Relaxed structures from a DFT study of Pb on Si's site in SiO2 (P3221)

They can include metastable forms and reference structures, such as a clean host or a free molecule. Learned potentials proposed many of the starting structures, and made any amorphous part.

A periodic cell (O96PbSi47), relaxed in HSE06:
144
Lattice="-12.2981 4.2602 0 -2.4596 -12.7805 0 7.3788 4.2602 10.8321" pbc="T T T"
Si -13.408 -6.271 0.016
Si -8.52 -6.277 0.007
Si -3.606 -6.266 0.019
Si -10.98 -1.99 0.008
Si -8.581 2.236 0.048
O -4.618 -1.756 0.617
O -11.992 2.647 0.576
O -4.643 -10.274 0.65
O -11.951 -6.112 0.666
O -7.085 -6.011 0.68
O -2.182 -5.958 0.703
O -9.532 -1.787 0.686
O -7.119 2.45 0.682
O -2.167 -11.001 1.139
O -9.509 -6.918 1.11
O -2.147 -2.42 1.112
O -4.645 1.766 1.138
O -4.625 -6.777 1.157
O -7.052 -2.538 1.161
O -12.019 -2.435 1.154
O -9.59 1.814 1.229
Si -3.617 -10.761 1.794
Si -10.947 -6.676 1.786
Si -6.064 -6.516 1.821
Si -1.158 -6.478 1.837
Si -8.504 -2.319 1.811
Si -3.598 -2.216 1.78
Si -6.084 1.979 1.827
Si -11.076 2.076 1.771
O 0.574 -3.563 2.28
O -11.529 -8.03 2.429
O -8.979 -3.739 2.406
O -4.1 -3.601 2.433
O -6.589 -7.891 2.469
O -1.664 -7.872 2.459
O -6.57 0.592 2.49
O -1.657 0.643 2.462
O -3.538 -9.635 2.944
O -3.541 -1.094 2.938
O -10.804 -5.593 2.958
O -5.945 -5.394 2.972
O -1.09 -5.393 3.039
O -8.42 -1.22 2.999
O 1.274 -1.145 3.003
O -5.995 3.115 2.973
Si -9.964 -4.356 3.527
Si -0.284 -4.088 3.538
Si -7.535 -8.51 3.618
Si -2.595 -8.515 3.606
Si -5.002 -4.251 3.601
Si -7.49 -0.065 3.646
Si -2.626 0.048 3.607
Si -10.017 4.21 3.622
O -11.05 -3.247 3.943
O -1.263 -2.949 4.127
O -8.474 -7.357 4.24
O -3.576 1.204 4.203
O -3.527 -7.387 4.271
O -5.947 -3.146 4.29
O -8.438 1.07 4.279
O 1.39 1.124 4.265
O -4.035 -4.868 4.735
O -1.672 -9.16 4.758
O -9.081 -4.854 4.79
O 0.715 -4.401 4.761
O -6.549 -0.673 4.807
O -1.743 -0.526 4.834
O -9.083 3.567 4.764
O -4.153 3.672 4.801
Si -3.57 -6.25 5.412
Si -8.548 -6.248 5.412
Pb 1.358 -6.165 5.424
Si -1.199 -1.936 5.393
Si -8.549 2.2 5.422
Si 1.291 2.245 5.419
Si -3.635 2.274 5.408
Si -5.983 -2.033 5.455
O -4.511 -1.751 6.038
O 0.283 -1.749 6.001
O -7.09 -6.009 6.05
O -2.107 -6.044 6.064
O -9.089 -1.539 6.059
O -7.114 2.479 6.095
O -2.182 2.472 6.071
O 2.743 2.487 6.063
O -4.607 -6.701 6.562
O 2.725 -2.553 6.564
O -2.108 -2.496 6.604
O -4.639 1.753 6.554
O 0.277 1.771 6.584
O -7.089 6.017 6.566
O -6.862 -2.569 6.708
O 0.264 -6.936 6.911
Si -6.069 -6.492 7.202
Si -3.567 -2.265 7.241
Si 1.262 -2.284 7.17
Si -6.075 2.006 7.231
Si -1.184 1.967 7.234
Si 3.755 1.995 7.214
Si -1.238 -6.547 7.334
Si -8.333 -2.253 7.291
O 0.737 -3.684 7.794
O -9.099 -3.587 7.776
O -4.106 4.901 7.846
O -1.881 -7.886 7.923
O -4.101 -3.647 7.871
O -6.56 0.624 7.898
O -1.673 0.575 7.882
O 3.239 0.614 7.862
O 1.36 -1.169 8.339
O -6.009 -5.374 8.362
O -1.194 -5.375 8.444
O -3.534 -1.163 8.418
O -5.972 3.138 8.376
O -1.167 3.052 8.43
O 3.831 3.133 8.352
O 4.006 -5.497 8.542
Si 2.298 -8.484 8.963
Si -5.054 -4.26 9.021
Si -0.172 -4.261 9.004
Si 2.297 -0.035 9
Si -5.026 4.275 9.015
Si -7.421 -0.007 9.103
Si -2.606 -0.016 9.061
Si -0.268 4.206 9.096
O -1.032 -3.059 9.62
O 1.374 -7.374 9.664
O 3.905 -3.153 9.728
O -5.979 -3.114 9.671
O -3.535 1.135 9.694
O 1.372 1.105 9.662
O -5.955 5.414 9.67
O -1.205 5.309 9.791
O 5.726 3.677 10.089
O -4.133 -4.916 10.174
O 0.777 -4.881 10.152
O 3.228 -0.664 10.155
O -6.442 -0.574 10.249
O -1.7 -0.627 10.249
O -4.077 3.648 10.157
O 0.742 3.595 10.191
Si 1.289 -6.256 10.82
Si 1.307 2.228 10.819
Si 6.238 2.321 10.777

A periodic cell (O96PbSi47, charge -2), relaxed in HSE06:
144
Lattice="-12.2981 4.2602 0 -2.4596 -12.7805 0 7.3788 4.2602 10.8321" pbc="T T T"
Si -13.443 -6.243 0.028
Si -3.641 -6.248 0
Si -11.033 -2.011 0.027
Si -8.626 2.241 0.032
O -12.093 2.595 0.637
O -4.679 -10.315 0.683
O -11.988 -6.034 0.681
O -7.131 -6.007 0.733
O -2.212 -5.957 0.674
O -9.581 -1.796 0.683
O -4.694 -1.761 0.659
O -7.213 2.467 0.76
O -9.564 -6.976 1.019
O -2.275 -2.492 1.022
O -4.656 -6.763 1.141
O -7.128 -2.605 1.104
O -9.689 1.725 1.137
O -4.712 1.801 1.06
O -2.188 -10.988 1.156
O -12.072 -2.387 1.194
Si -10.967 -6.687 1.749
Si -3.64 -10.783 1.826
Si -6.082 -6.518 1.841
Si -8.556 -2.356 1.806
Si -3.647 -2.197 1.817
Si -11.131 2.013 1.79
Si -6.11 1.976 1.827
Si -1.219 -6.429 1.861
O -11.599 -8.059 2.31
O -9.068 -3.741 2.418
O 0.53 -3.596 2.394
O -6.58 -7.911 2.476
O -1.723 -7.825 2.475
O -4.179 -3.568 2.484
O -6.555 0.583 2.499
O -1.615 0.624 2.529
O -3.568 -9.618 2.939
O -8.395 -1.222 2.948
O -3.628 -0.978 2.863
O -10.726 -5.719 2.98
O -5.95 -5.418 3.007
O -1.251 -5.302 3.023
O 1.295 -1.192 3.001
O -5.974 3.093 2.987
Si -0.673 -3.854 3.473
Si -7.514 -8.536 3.632
Si -2.622 -8.511 3.621
Si -10.04 -4.376 3.58
O -1.685 -2.601 3.613
Si -7.482 -0.093 3.644
Si -10.009 4.2 3.565
Si -5.035 -4.26 3.658
Si -2.606 -0.008 3.66
O -11.159 -3.414 4.056
O 1.411 1.11 4.226
O -3.548 1.195 4.214
O -8.454 -7.402 4.266
O -3.563 -7.411 4.317
O -8.441 1.051 4.257
O -6.001 -3.195 4.372
O -1.688 -9.192 4.736
O -9.018 -4.887 4.748
O -8.999 3.589 4.66
O -4.043 -4.891 4.762
O -6.535 -0.69 4.799
O -4.128 3.653 4.81
O -1.795 -0.597 4.906
Pb 1.354 -5.72 5.024
O -0.268 -3.664 5.028
Si -1.158 -2.142 5.249
Si -8.525 -6.252 5.402
Si -8.559 2.212 5.37
Si -3.618 2.25 5.417
Si 1.307 2.226 5.388
Si -3.554 -6.263 5.456
Si -6.006 -2.041 5.507
O -9.01 -1.668 5.941
O -7.065 -6.032 6.05
O -4.511 -1.743 6.016
O 2.758 2.448 6.033
O -2.104 -6.085 6.087
O 0.177 -1.514 6.069
O -7.13 2.455 6.075
O -2.176 2.47 6.087
O -2.144 -2.642 6.475
O 2.648 -2.46 6.465
O -4.596 -6.702 6.609
O -4.645 1.748 6.557
O 0.297 1.752 6.556
O -7.064 6.022 6.567
O 0.418 -6.668 6.775
O -6.8 -2.537 6.822
Si 1.193 -2.17 7.116
Si -6.062 -6.486 7.222
Si -3.526 -2.285 7.174
Si -8.36 -2.249 7.231
Si -6.09 1.995 7.216
Si -1.141 2.006 7.232
Si 3.775 2.015 7.196
Si -1.053 -6.496 7.271
O -9.005 -3.616 7.821
O 0.759 -3.585 7.769
O -4.117 -3.616 7.886
O -6.579 0.63 7.904
O 3.282 0.638 7.874
O -4.1 4.903 7.865
O -1.651 -7.852 7.951
O -1.638 0.678 7.979
O -3.441 -1.16 8.34
O 1.383 -1.12 8.342
O -5.995 3.15 8.34
O -1.076 3.171 8.341
O 3.831 3.163 8.32
O -6.021 -5.36 8.375
O -1.161 -5.335 8.424
O 3.925 -5.466 8.496
Si 2.308 -8.462 8.938
Si -0.128 -4.227 8.946
Si -5.072 -4.229 9.023
Si 2.305 0.012 8.993
Si -5.047 4.27 9.002
Si -0.16 4.29 9.044
Si -7.49 -0.009 9.074
Si -2.601 -0.005 9.069
O 1.373 -7.359 9.637
O -0.985 -3.028 9.594
O 1.374 1.165 9.62
O -5.974 5.413 9.645
O -5.993 -3.096 9.699
O 3.863 -3.121 9.696
O -3.595 1.086 9.734
O -1.134 5.39 9.706
O 0.828 -4.844 10.109
O -4.119 3.618 10.145
O 5.677 3.669 10.109
O -4.179 -4.894 10.197
O -6.523 -0.569 10.242
O 3.204 -0.624 10.174
O 0.705 3.624 10.232
O -1.713 -0.622 10.268
Si 1.276 -6.239 10.783
Si -1.154 -2.025 10.825
Si 1.258 2.236 10.823
Si 6.162 2.298 10.771

A periodic cell (O96PbSi47, charge -1, net moment 1 μB), relaxed in HSE06:
144
Lattice="-12.2981 4.2602 0 -2.4596 -12.7805 0 7.3788 4.2602 10.8321" pbc="T T T"
Si -6.006 -10.498 0
Si -8.427 -6.307 0.039
Si -11.025 -2.069 0
Si -6.098 -1.977 0.002
Si -1.191 -2.01 0.034
Pb -13.536 -5.999 0.12
O -11.484 -5.84 0.535
O -6.944 -6.028 0.605
O -2.173 -5.996 0.59
O -12.023 2.45 0.646
O -7.096 2.511 0.618
O -4.558 -10.31 0.674
O -4.654 -1.787 0.685
O -9.604 -1.74 0.692
O -12.035 -2.577 1.149
O -7.123 -2.482 1.134
O -9.546 1.759 1.145
O -4.616 1.838 1.124
O -4.549 -6.757 1.201
O -2.196 -2.46 1.219
O -9.277 -6.847 1.307
O -2.294 -11.483 1.587
Si -10.793 -6.503 1.793
Si -6.018 -6.545 1.818
Si -1.198 -6.547 1.752
Si -8.557 -2.224 1.815
Si -10.999 1.994 1.795
Si -6.074 2.035 1.766
Si -3.67 -2.313 1.851
Si -3.722 -10.9 1.95
O -11.561 -7.832 2.319
O -6.551 -7.931 2.438
O -1.761 -7.927 2.383
O -4.148 -3.733 2.445
O -6.559 0.642 2.415
O -9.024 -3.613 2.474
O -11.49 0.605 2.451
O -2.126 0.662 2.532
O -1.078 -5.435 2.923
O 1.365 -1.13 2.93
O -6.015 3.145 2.934
O -3.632 -9.686 3.036
O -6.01 -5.453 3.007
O -8.444 -1.093 2.961
O -10.755 -5.496 3.073
O -3.701 -1.285 3.096
Si -10.019 4.331 3.489
Si -7.5 -8.54 3.594
Si -2.651 -8.544 3.59
Si -5.074 -4.308 3.641
Si -0.137 -4.305 3.583
Si -7.472 0.027 3.595
Si -9.888 -4.282 3.657
Si -2.827 -0.096 3.739
O -3.532 -7.368 4.238
O -1.064 -3.165 4.239
O 1.37 1.167 4.234
O -8.397 -7.391 4.271
O -10.842 -3.166 4.312
O -5.988 -3.146 4.269
O -8.369 1.182 4.264
O -3.764 0.95 4.515
O -9.045 3.717 4.615
O -1.669 -9.123 4.735
O 0.789 -4.937 4.741
O -6.519 -0.631 4.713
O -4.103 3.559 4.717
O -8.901 -4.853 4.797
O -4.162 -4.918 4.824
O -1.728 -0.684 4.76
Si -8.505 2.392 5.323
Si -8.476 -6.271 5.426
Si -3.621 -6.304 5.441
Si 1.33 -6.282 5.438
Si -6.049 -2.003 5.411
Si -1.157 -2.045 5.397
Si 1.297 2.275 5.392
Si -3.686 2.218 5.502
O -7.06 2.82 5.911
O 0.289 -1.745 6.033
O -7.033 -6.083 6.098
O -2.175 -6.033 6.094
O -4.605 -1.8 6.094
O -9.558 -1.71 6.143
O -2.211 2.418 6.11
O 2.741 2.513 6.062
O -7.098 -2.446 6.542
O 2.78 -2.339 6.492
O 0.281 1.781 6.544
O -7.081 6.05 6.548
O -4.611 -6.907 6.564
O 0.292 -6.797 6.556
O -2.139 -2.577 6.551
O -4.707 1.909 6.702
Si -6.226 2.182 7.135
Si -6.046 -6.631 7.247
Si -1.138 -6.516 7.23
Si -3.582 -2.337 7.229
Si 1.335 -2.187 7.179
Si -1.154 1.972 7.246
Si 3.77 2.036 7.207
Si -8.506 -2.206 7.273
O -7.017 0.832 7.471
O -4.057 -3.75 7.822
O 0.858 -3.581 7.836
O -1.662 -7.881 7.896
O -9.013 -3.6 7.899
O -1.602 0.584 7.92
O 3.27 0.666 7.889
O -4.197 4.797 7.879
O 1.381 -1.071 8.343
O 3.854 3.17 8.348
O -5.906 -5.547 8.405
O -0.988 -5.38 8.36
O 3.883 -5.364 8.449
O -3.448 -1.212 8.375
O -1.066 3.12 8.38
O -6.189 3.166 8.411
Si -7.597 0.238 8.862
Si 2.338 -8.5 9.031
Si -5.08 -4.277 8.979
Si -0.047 -4.241 9.002
Si 2.304 0.054 9.028
Si -0.156 4.277 9.035
Si -2.542 -0.078 9.066
Si -5.152 4.223 9.051
O -6.088 -3.142 9.384
O 3.658 -2.988 9.566
O 1.357 1.206 9.637
O 1.4 -7.372 9.685
O -1.002 -3.149 9.693
O -3.46 1.084 9.688
O -6.048 5.379 9.719
O -1.103 5.417 9.657
O -6.356 0.059 9.825
O 0.917 -4.858 10.137
O -4.16 -4.849 10.197
O -1.59 -0.679 10.221
O 3.184 -0.543 10.242
O -4.219 3.543 10.172
O 5.684 3.618 10.198
O 0.774 3.678 10.212
Si 3.731 -1.955 10.804
Si -1.181 6.548 10.813

A periodic cell (O96PbSi47), relaxed in HSE06:
144
Lattice="-12.2981 4.2602 0 -2.4596 -12.7805 0 7.3788 4.2602 10.8321" pbc="T T T"
Si -8.444 -6.288 0.033
Pb -13.401 -6.159 0.003
Si -11.01 -2.056 0
O -4.567 -10.3 0.642
O -6.973 -6.006 0.617
O -2.178 -6.004 0.579
O -11.549 -5.793 0.637
O -4.643 -1.783 0.649
O -12.015 2.492 0.641
O -7.091 2.517 0.628
O -9.575 -1.777 0.673
O -12.034 -2.548 1.142
O -7.1 -2.502 1.132
O -9.549 1.761 1.144
O -4.608 1.825 1.14
O -4.569 -6.753 1.18
O -2.184 -2.484 1.162
O -9.323 -6.825 1.285
O -2.197 -11.192 1.491
Si -1.2 -6.539 1.748
Si -6.028 -6.521 1.819
Si -8.535 -2.25 1.809
Si -3.646 -2.288 1.812
Si -11.004 1.999 1.792
Si -6.07 2.033 1.779
Si -3.699 -10.802 1.912
Si -10.793 -6.508 1.869
O -6.562 -7.903 2.448
O -1.724 -7.938 2.372
O -11.561 -7.842 2.353
O -11.52 0.618 2.439
O -6.567 0.645 2.424
O -4.134 -3.68 2.46
O -9.02 -3.632 2.476
O -1.883 0.639 2.503
O -1.101 -5.424 2.917
O 1.372 -1.124 2.931
O -6.01 3.15 2.94
O -3.655 -9.63 3.022
O -5.993 -5.419 2.996
O -3.628 -1.204 3.008
O -8.433 -1.118 2.954
O -10.752 -5.493 3.12
Si -10.001 4.3 3.541
Si -7.514 -8.516 3.599
Si -2.633 -8.517 3.582
Si -5.066 -4.272 3.639
Si -0.164 -4.29 3.578
Si -7.486 0.019 3.592
Si -9.881 -4.263 3.681
Si -2.73 -0.05 3.674
O -8.439 -7.369 4.249
O -3.493 -7.315 4.2
O -1.088 -3.149 4.239
O 1.374 1.15 4.243
O -8.416 1.157 4.247
O -10.853 -3.148 4.305
O -5.995 -3.121 4.271
O -3.667 1.053 4.369
O -1.684 -9.138 4.73
O 0.767 -4.92 4.733
O -6.537 -0.608 4.735
O -9.03 3.681 4.666
O -4.159 -4.882 4.827
O -8.903 -4.83 4.828
O -1.72 -0.66 4.771
O -4.134 3.609 4.752
Si -8.49 -6.267 5.426
Si -3.601 -6.272 5.418
Si 1.312 -6.261 5.429
Si -6.062 -1.986 5.417
Si -1.154 -2.028 5.398
Si -8.519 2.325 5.354
Si 1.289 2.268 5.399
Si -3.662 2.241 5.458
O 0.3 -1.751 6.027
O -7.073 2.65 5.986
O -7.033 -6.107 6.076
O -2.166 -6.005 6.091
O -4.613 -1.783 6.095
O -9.562 -1.692 6.113
O -2.2 2.454 6.091
O 2.735 2.511 6.061
O -4.59 -6.911 6.522
O 2.771 -2.414 6.521
O 0.274 1.771 6.549
O -7.086 6.044 6.549
O 0.294 -6.774 6.566
O -2.134 -2.535 6.571
O -7.101 -2.43 6.563
O -4.67 1.82 6.64
Si -6.029 -6.67 7.197
Si -1.145 -6.512 7.231
Si -3.586 -2.314 7.221
Si -8.537 -2.213 7.247
Si 1.321 -2.21 7.19
Si -1.166 1.985 7.237
Si 3.762 2.024 7.204
Si -6.157 2.081 7.182
O -6.804 0.701 7.691
O -4.062 -3.734 7.815
O 0.82 -3.596 7.843
O -4.151 4.757 7.84
O -1.671 -7.887 7.879
O -9.044 -3.607 7.869
O -1.652 0.597 7.9
O 3.262 0.648 7.872
O 1.377 -1.089 8.348
O -5.888 -5.587 8.368
O -1.025 -5.389 8.382
O 3.828 -5.387 8.449
O -3.502 -1.215 8.408
O -6.106 3.121 8.412
O -1.077 3.12 8.383
O 3.841 3.15 8.354
Si -5.047 -4.35 8.937
Si 4.634 -4.083 8.948
Si 2.323 -8.51 9.016
Si -0.083 -4.247 9.011
Si 2.292 0.054 9.017
Si -5.099 4.215 9.032
Si -0.157 4.275 9.028
Si -2.572 -0.06 9.056
O -6.131 -3.24 9.353
O 3.655 -2.942 9.535
O 1.343 1.21 9.612
O -1.096 5.429 9.65
O 1.391 -7.382 9.681
O -1.027 -3.142 9.7
O -3.52 1.074 9.69
O -5.99 5.389 9.675
O 0.884 -4.863 10.145
O -4.163 -4.849 10.2
O -1.63 -0.669 10.216
O 3.174 -0.52 10.244
O -6.667 -0.135 10.174
O -4.164 3.572 10.173
O 5.707 3.626 10.168
O 0.764 3.678 10.211
Si 1.348 -6.246 10.822
Si 3.719 -1.93 10.802
Si 1.283 2.28 10.818
Si 6.209 2.25 10.83
Si -1.17 6.538 10.822

A periodic cell (O96PbSi47, charge -1, net moment 1 μB), relaxed in HSE06:
144
Lattice="-12.2981 4.2602 0 -2.4596 -12.7805 0 7.3788 4.2602 10.8321" pbc="T T T"
Si -13.393 -6.215 0.034
Si -3.639 -6.246 0.012
Si -11.024 -1.968 0.003
Si -8.621 2.237 0.027
O -4.682 -1.739 0.626
O -12.047 2.649 0.582
O -4.689 -10.247 0.65
O -11.944 -6.103 0.708
O -7.129 -6.013 0.677
O -2.23 -5.904 0.701
O -9.584 -1.766 0.697
O -7.176 2.455 0.697
O -9.525 -7.033 1.008
O -2.196 -10.942 1.117
O -4.664 -6.765 1.14
O -7.116 -2.552 1.125
O -12.085 -2.397 1.127
O -2.209 -2.399 1.073
O -4.689 1.801 1.124
O -9.652 1.779 1.176
Si -10.926 -6.775 1.749
Si -3.648 -10.732 1.777
Si -6.099 -6.508 1.813
Si -1.21 -6.439 1.84
Si -8.557 -2.333 1.808
Si -3.643 -2.198 1.771
Si -11.124 2.043 1.761
Si -6.122 1.997 1.826
O -11.563 -8.129 2.339
O 0.528 -3.588 2.276
O -1.745 -7.838 2.431
O -9.046 -3.746 2.393
O -4.14 -3.58 2.431
O -1.672 0.66 2.44
O -6.609 -7.886 2.468
O -6.588 0.602 2.487
O -3.586 -9.618 2.937
O -3.569 -1.068 2.919
O -10.675 -5.794 2.972
O -5.976 -5.381 2.957
O -1.167 -5.357 3.032
O -8.426 -1.231 2.991
O 1.253 -1.185 3.001
O -6.023 3.132 2.976
Si -10.051 -4.411 3.493
Si -7.554 -8.498 3.622
Si -2.635 -8.499 3.597
Si -5.034 -4.244 3.6
Si -0.331 -4.077 3.57
Si -7.51 -0.066 3.638
Si -2.647 0.07 3.585
Si -10.026 4.179 3.58
O -11.271 -3.455 3.817
O -1.325 -2.887 4.063
O -8.472 -7.338 4.249
O 1.404 1.119 4.208
O -3.602 1.228 4.172
O -3.572 -7.394 4.293
O -5.981 -3.146 4.293
O -8.464 1.072 4.256
O -1.706 -9.179 4.72
O -4.064 -4.867 4.723
O -9.06 3.577 4.716
O -9.112 -4.823 4.768
O 0.586 -4.371 4.822
O -6.561 -0.668 4.791
O -1.778 -0.49 4.826
O -4.175 3.678 4.804
Pb 1.543 -6.18 5.273
Si -8.571 -6.203 5.398
Si -3.587 -6.239 5.42
Si -1.229 -1.916 5.355
Si -8.559 2.205 5.397
Si 1.279 2.235 5.372
Si -3.653 2.277 5.397
Si -6.026 -2.032 5.461
O -7.117 -5.957 6.046
O -4.548 -1.746 6.032
O 0.248 -1.714 5.97
O 2.72 2.477 6.033
O -2.133 -6.035 6.057
O -7.116 2.458 6.068
O -2.199 2.464 6.055
O -9.07 -1.179 6.356
O 2.709 -2.471 6.548
O -4.65 1.744 6.545
O 0.259 1.743 6.529
O -4.64 -6.664 6.569
O -2.135 -2.476 6.571
O -7.105 6.043 6.554
O -6.906 -2.566 6.703
O 0.312 -6.838 6.85
Si 1.233 -2.253 7.133
Si -6.1 -6.441 7.199
Si -3.586 -2.247 7.224
Si -6.088 2.001 7.22
Si -1.183 1.975 7.21
Si 3.736 2.025 7.193
Si -1.168 -6.524 7.275
Si -8.334 -2.148 7.366
O 3.178 -7.774 7.767
O 0.75 -3.645 7.777
O -4.142 4.949 7.837
O -1.833 -7.86 7.9
O -4.109 -3.623 7.873
O -6.565 0.631 7.915
O -1.672 0.603 7.901
O 3.231 0.648 7.862
O 1.316 -1.12 8.295
O -5.987 3.154 8.344
O 3.809 3.177 8.314
O -1.206 -5.352 8.409
O -6.041 -5.325 8.363
O -3.548 -1.132 8.391
O -1.144 3.09 8.373
O 4.159 -5.588 8.75
Si 2.275 -8.437 8.926
Si -0.176 -4.248 8.949
Si -5.07 -4.222 9.023
Si 2.263 -0.01 8.971
Si -0.25 4.248 9.046
Si -5.055 4.297 8.995
Si -2.625 0.003 9.06
Si -7.366 0.009 9.169
O -1.024 -3.018 9.54
O 1.344 1.133 9.638
O 1.341 -7.365 9.673
O -5.956 -3.053 9.684
O 3.916 -3.149 9.745
O -3.554 1.154 9.691
O -1.207 5.341 9.738
O -5.995 5.42 9.659
O 5.702 3.692 10.047
O 0.749 -4.855 10.131
O 3.175 -0.664 10.129
O -4.096 3.667 10.127
O -4.166 -4.902 10.175
O 0.703 3.616 10.185
O -1.745 -0.632 10.257
O -6.337 -0.472 10.317
Si 1.251 -6.23 10.805
Si -1.163 -2.036 10.795
Si 1.254 2.242 10.806
Si 6.193 2.34 10.754
